Relaxed structures from a DFT study of a free-standing (-101) film of 8 cation layers cut from monoclinic (P21/c) Hf0.5Zr0.5O2; Hf and Zr in alternate planes, with 1 × (3 O replaced by 2 N) on each face per 35 Å² cell

They can include metastable forms, forms that only their symmetry keeps from distorting, and reference structures, such as a clean host or a free molecule. Many lattices were held, and may come from another functional. Learned potentials proposed many of the starting structures, and made any amorphous part.

A film (8 Hf, 4 N, 26 O and 8 Zr atoms), relaxed in r2SCAN+rVV10:
46
Lattice="5.2088 0 0 0 6.7262 0 0 0 28.8" pbc="T T F"
O 4.694 2.65 6.989
O 3.823 6.108 7.36
O 1.132 5.991 7.493
Zr 5.017 4.448 7.78
Hf 5.099 0.936 7.875
O 1.692 1.436 8.621
Zr 2.498 6.096 9.037
O 1.291 4.113 9.271
N 3.88 4.423 9.458
N 4.046 0.954 9.659
Hf 2.774 2.672 9.835
O 1.113 6.277 10.645
Hf 0.198 4.398 11.096
O 1.316 2.431 11.312
Zr 5.022 0.874 11.607
O 3.949 2.82 11.603
O 4.138 5.745 12.039
O 1.571 4.544 12.661
Zr 2.399 2.628 13.184
O 1.328 0.658 13.303
O 3.894 1.072 13.515
Hf 2.801 5.884 13.651
O 3.6 3.993 14.139
O 0.995 2.762 14.661
Hf 0.196 0.871 15.149
O 1.29 5.682 15.284
O 3.932 6.097 15.497
Zr 5.004 4.128 15.616
O 4.177 2.211 16.139
O 1.536 1.009 16.759
O 1.347 3.934 17.196
Zr 2.419 5.88 17.193
O 3.922 4.323 17.488
Hf 2.805 2.356 17.704
O 3.719 0.476 18.155
Hf 0.172 4.08 18.964
N 1.444 5.797 19.141
N 1.28 2.329 19.341
O 3.899 2.639 19.528
Zr 5.106 0.654 19.762
O 4.301 5.316 20.179
Hf 2.497 5.815 20.925
Zr 2.416 2.302 21.019
O 3.739 0.759 21.307
O 1.221 0.644 21.44
O 2.095 4.1 21.811

A film (8 Hf, 4 N, 26 O and 8 Zr atoms), relaxed in r2SCAN+rVV10:
46
Lattice="5.2088 0 0 0 6.7262 0 0 0 28.8" pbc="T T F"
O 4.674 2.643 6.999
O 3.804 6.101 7.369
O 1.112 5.982 7.504
Zr 4.995 4.441 7.791
Hf 5.079 0.928 7.884
O 1.673 1.427 8.632
Zr 2.478 6.088 9.049
O 1.271 4.104 9.283
N 3.86 4.416 9.468
N 4.028 0.946 9.669
Hf 2.756 2.663 9.845
O 1.098 6.267 10.66
Hf 0.18 4.388 11.109
O 1.299 2.42 11.325
Zr 5.003 0.867 11.616
O 3.931 2.813 11.611
O 4.117 5.737 12.046
O 1.545 4.532 12.681
Zr 2.379 2.617 13.198
O 1.308 0.646 13.324
O 3.877 1.067 13.518
Hf 2.788 5.876 13.658
O 3.591 3.982 14.138
O 0.987 2.749 14.688
Hf 0.176 0.857 15.166
O 1.271 5.668 15.304
O 3.91 6.09 15.487
Zr 4.988 4.128 15.617
O 4.139 2.208 16.133
O 1.465 0.995 16.812
O 1.301 3.895 17.243
Zr 2.353 5.867 17.224
O 3.892 4.333 17.472
Hf 2.822 2.34 17.69
O 3.688 0.436 18.11
Hf 0.065 4.08 18.978
N 1.378 5.799 19.153
O 1.252 2.333 19.332
N 3.877 2.593 19.55
Zr 4.975 0.671 19.795
O 4.206 5.382 20.142
Hf 2.399 5.824 20.937
Zr 2.448 2.313 21.021
O 1.159 0.696 21.385
O 3.668 0.721 21.419
O 2.008 4.093 21.801
